Relaxed crystal structures

Li4RuRhSi3 (P3m1), relaxed in r2SCAN:
{"group": "P3m1", "cell": {"a": 4.07, "c": 8.349}, "sites": [["Si", "1a", 0, 0, 0], ["Ru", "1b", "1/3", "2/3", 0.0821], ["Si", "1c", "2/3", "1/3", 0.2005], ["Li", "1a", 0, 0, 0.3015], ["Li", "1b", "1/3", "2/3", 0.4063], ["Li", "1c", "2/3", "1/3", 0.5711], ["Li", "1a", 0, 0, 0.6808], ["Si", "1b", "1/3", "2/3", 0.7795], ["Rh", "1c", "2/3", "1/3", 0.886]]}

LiMoSi (P4/nmm), relaxed in PBEsol:
{"group": "P4/nmm", "origin": 2, "cell": {"a": 3.724, "c": 6.874}, "sites": [["Mo", "2a", 0.75, 0.25, 0], ["Si", "2c", 0.25, 0.25, 0.2606], ["Li", "2c", 0.25, 0.25, 0.648]]}

Li2RuSi3 (R3m), relaxed in r2SCAN:
{"group": "R3m", "cell": {"a": 4.018, "c": 18.41}, "sites": [["Li", "3a", 0, 0, 0], ["Li", "3a", 0, 0, 0.1465], ["Ru", "3a", 0, 0, 0.4122], ["Si", "3a", 0, 0, 0.2772], ["Si", "3a", 0, 0, 0.5495], ["Si", "3a", 0, 0, 0.7461]]}

Li2Ti3ReSi3 (Amm2), relaxed in r2SCAN:
{"group": "Amm2", "cell": {"a": 3.324, "b": 11.629, "c": 6.692}, "sites": [["Re", "2a", 0, 0, 0.25], ["Li", "4d", 0, 0.131, 0.8608], ["Ti", "2b", 0.5, 0, 0.578], ["Ti", "4e", 0.5, 0.3069, 0.6891], ["Si", "4d", 0, 0.3314, -0.0038], ["Si", "2b", 0.5, 0, -0.0198]]}

Li2Nb3Si4 (Amm2), relaxed in PBEsol:
{"group": "Amm2", "cell": {"a": 3.48, "b": 11.056, "c": 6.601}, "sites": [["Si", "2a", 0, 0, 0.25], ["Li", "4d", 0, 0.1297, 0.8527], ["Nb", "2b", 0.5, 0, 0.5739], ["Nb", "4e", 0.5, 0.3073, 0.6939], ["Si", "4d", 0, 0.3282, 0.9935], ["Si", "2b", 0.5, 0, 0.9701]]}

Li2Nb3Si4 (Amm2), relaxed in r2SCAN:
{"group": "Amm2", "cell": {"a": 3.501, "b": 11.147, "c": 6.62}, "sites": [["Si", "2a", 0, 0, 0.25], ["Li", "4d", 0, 0.1296, 0.854], ["Nb", "2b", 0.5, 0, 0.5741], ["Nb", "4e", 0.5, 0.3073, 0.6945], ["Si", "4d", 0, 0.3289, 0.9932], ["Si", "2b", 0.5, 0, 0.9736]]}

Li3Tc2Si4 (P-3m1), relaxed in PBEsol:
{"group": "P-3m1", "cell": {"a": 4.11, "c": 8.211}, "sites": [["Si", "2d", "1/3", "2/3", 0.0666], ["Tc", "2d", "1/3", "2/3", 0.3665], ["Si", "2d", "1/3", "2/3", 0.6713], ["Li", "2c", 0, 0, 0.1797], ["Li", "1b", 0, 0, 0.5]]}

Li2ScRhSi2 (Pmn21), relaxed in PBEsol:
{"group": "Pmn2_1", "cell": {"a": 4.18, "b": 6.585, "c": 6.816}, "sites": [["Rh", "2a", 0, 0.9303, 0.062], ["Li", "2a", 0, 0.3942, 0.3734], ["Li", "2a", 0, 0.749, 0.6825], ["Sc", "2a", 0, 0.2578, 0.7891], ["Si", "2a", 0, 0.0103, 0.4], ["Si", "2a", 0, 0.5681, 0.0569]]}

Li2ScRhSi2 (P-1), relaxed in r2SCAN:
{"group": "P-1", "cell": {"a": 4.872, "b": 4.997, "c": 8.654, "alpha": 76.06, "beta": 75.26, "gamma": 61.58}, "sites": [["Li", "1a", 0, 0, 0], ["Li", "1b", 0, 0, 0.5], ["Li", "2i", 0.4402, 0.9467, 0.1778], ["Sc", "2i", 0.0631, 0.5622, 0.3069], ["Rh", "1e", 0.5, 0.5, 0], ["Rh", "1h", 0.5, 0.5, 0.5], ["Si", "1c", 0, 0.5, 0], ["Si", "1f", 0.5, 0, 0.5], ["Si", "2i", 0.2604, 0.7439, 0.7514]]}

LiTi4Si4 (C2/m), relaxed in r2SCAN:
{"group": "C2/m", "cell": {"a": 9.191, "b": 3.678, "c": 8.404, "beta": 111.22}, "sites": [["Li", "2c", 0, 0, 0.5], ["Ti", "4i", 0.9022, 0, 0.1181], ["Ti", "4i", 0.2435, 0, 0.3376], ["Si", "4i", 0.6247, 0, 0.1122], ["Si", "4i", 0.5417, 0, 0.349]]}

LiTi4Si4 (Immm), relaxed in r2SCAN:
{"group": "Immm", "cell": {"a": 3.504, "b": 22.087, "c": 3.574}, "sites": [["Li", "2a", 0, 0, 0], ["Si", "4g", 0, 0.1082, 0], ["Si", "4h", 0, 0.1791, 0.5], ["Ti", "4g", 0, 0.5825, 0], ["Ti", "4h", 0, 0.7045, 0.5]]}

LiTi4Si4 (Pm), relaxed in r2SCAN:
{"group": "Pm", "cell": {"a": 6.662, "b": 3.503, "c": 6.522, "beta": 119.78}, "sites": [["Li", "1a", 0.26, 0, 0], ["Ti", "1a", -0.0168, 0, 0.2461], ["Si", "1a", 0.7369, 0, 0.7451], ["Si", "1a", 0.324, 0, 0.6625], ["Si", "1a", 0.6539, 0, 0.3296], ["Si", "1b", 0.0153, 0.5, -0.006], ["Ti", "1b", 0.6005, 0.5, -0.0153], ["Ti", "1b", -0.0201, 0.5, 0.5828], ["Ti", "1b", 0.4014, 0.5, 0.4117]]}
